Relaxed surfaces of NaTh2Ag3O6 (C2/m)

Miller indices refer to the conventional cell with roughly a = 6.3 Å, b = 10.9 Å, c = 6.7 Å, beta = 108.2°. A slab's termination, or an adsorbate's site, needn't be the most stable one. Unless it was free, the lattice is the bulk crystal's, which may come from another functional.

A (100) slab (12 Ag, 4 Na, 24 O and 8 Th atoms), relaxed in r2SCAN:
48
Lattice="6.6091 0 0 0 11.0748 0 0 0 26.1545" pbc="T T F"
O 2.361 3.522 8.1
O 2.361 7.552 8.1
O 2.347 0 8.156
Th 1.093 1.881 8.565
Th 1.093 9.194 8.565
Ag 4.323 0 8.679
Na 1.379 5.537 8.669
Ag 4.257 3.498 8.796
Ag 4.257 7.577 8.796
O 6.348 0 8.933
O 6.236 3.502 9.321
O 6.236 7.573 9.321
O 1.385 1.921 10.799
O 1.385 9.154 10.799
O 1.355 5.537 11.099
Ag 3.334 1.951 11.478
Ag 3.355 5.537 11.545
Ag 3.334 9.124 11.478
Na 6.606 0 11.557
Th 0.032 3.688 11.573
Th 0.032 7.387 11.573
O 5.335 5.537 12.069
O 5.219 1.997 12.287
O 5.219 9.078 12.287
O 0.35 3.541 13.867
O 0.35 7.534 13.867
O 0.234 0 14.086
Ag 2.214 0 14.61
Th 5.538 1.849 14.581
Na 5.573 5.537 14.598
Th 5.538 9.226 14.581
Ag 2.236 3.586 14.677
Ag 2.236 7.489 14.677
O 4.214 0 15.055
O 4.185 3.617 15.356
O 4.185 7.458 15.356
O 5.943 2.036 16.834
O 5.943 9.039 16.834
O 5.831 5.537 17.222
Ag 1.313 2.039 17.359
Ag 1.313 9.035 17.359
Na 4.191 0 17.485
Ag 1.247 5.537 17.476
Th 4.477 3.656 17.59
Th 4.477 7.419 17.59
O 3.223 5.537 17.998
O 3.209 2.015 18.055
O 3.209 9.06 18.055

A (13-1) slab (12 Ag, 4 Na, 24 O and 8 Th atoms), relaxed in r2SCAN:
48
Lattice="7.5544 0 0 2.1681 9.6745 0 0 0 26.1812" pbc="T T F"
O 3.641 0.114 8.113
O 1.936 3.205 8.118
O 7.752 6.257 8.126
Th 3.936 2.169 8.564
Ag 6.012 5.365 8.638
Th 2.116 5.456 8.567
Na 7.641 8.498 8.683
Ag 7.772 2.371 8.846
Ag 4.255 8.7 8.804
O 4.2 4.462 8.953
O 6.006 1.475 9.34
O 2.621 7.58 9.32
O 3.684 1.982 10.799
O 1.817 5.358 10.798
O 7.662 8.513 11.088
Ag 1.924 1.068 11.38
Ag 7.743 4.284 11.479
Th 5.718 1.097 11.59
Na 3.973 4.342 11.559
Th 2.167 7.557 11.571
Ag 5.915 7.605 11.645
O 0.222 0.143 12.067
O 6.16 3.261 12.299
O 4.196 6.722 12.313
O 5.357 1.076 13.882
O 1.936 7.289 13.868
O 3.741 4.194 14.114
Ag 7.771 6.406 14.536
Th 5.8 3.24 14.591
Th 3.965 6.455 14.61
Na 9.713 9.669 14.623
Ag 3.775 0.052 14.703
Ag 2.04 3.268 14.801
O 6.024 5.498 15.093
O 7.834 2.354 15.383
O 4.314 8.653 15.383
O 5.512 2.862 16.841
O 3.51 6.431 16.861
O 9.486 9.549 17.229
Ag 3.746 1.966 17.335
Ag 1.876 5.311 17.377
Na 6.045 5.514 17.499
Ag 7.674 8.646 17.544
Th 7.582 2.168 17.617
Th 4.016 8.555 17.614
O 2.027 1.132 18.064
O 7.877 4.222 18.069
O 5.934 7.755 18.055

A (110) slab (12 Ag, 4 Na, 24 O and 8 Th atoms), relaxed in r2SCAN:
48
Lattice="6.6091 0 0 2.0786 12.6173 0 0 0 26.2324" pbc="T T F"
Na 0.536 0.02 8.206
O 2.563 9.135 8.151
O 1.469 2.018 8.379
Ag 4.317 8.457 8.894
Ag 3.373 1.729 8.96
O 5.341 1.324 9.332
O 6.149 7.767 9.519
Th 6.725 3.185 9.568
Th 7.694 9.473 9.586
O 2.354 11.407 10.114
O 1.343 4.967 10.193
Ag 3.322 4.722 10.569
Ag 4.334 11.082 10.582
O 5.33 4.55 10.832
O 6.352 10.914 10.886
Th 5.542 0.165 11.348
Th 6.591 6.446 11.326
O 0.346 2.041 11.5
O 1.446 8.289 11.471
Ag 2.274 1.714 12.148
Ag 3.37 8.004 12.125
O 4.173 1.33 12.82
O 5.266 7.649 12.816
Na 5.576 3.422 13.111
Na 6.603 9.711 13.121
O 6.913 5.484 13.416
O 8.006 11.803 13.412
Ag 2.2 5.129 14.107
Ag 3.296 11.42 14.084
O 5.224 11.092 14.732
O 4.124 4.844 14.761
Th 4.558 0.351 14.884
Th 5.587 6.687 14.907
O 5.827 2.219 15.346
O 6.849 8.583 15.401
Ag 1.236 2.052 15.65
Ag 2.247 8.411 15.663
O 4.226 8.166 16.039
O 3.216 1.726 16.118
Th 4.485 3.66 16.646
O 6.03 5.366 16.713
Th 5.454 9.949 16.665
O 6.838 11.809 16.9
Ag 1.252 4.676 17.339
Ag 2.196 11.404 17.273
O 4.101 11.116 17.853
Na 2.955 0.496 18.026
O 3.007 3.998 18.081
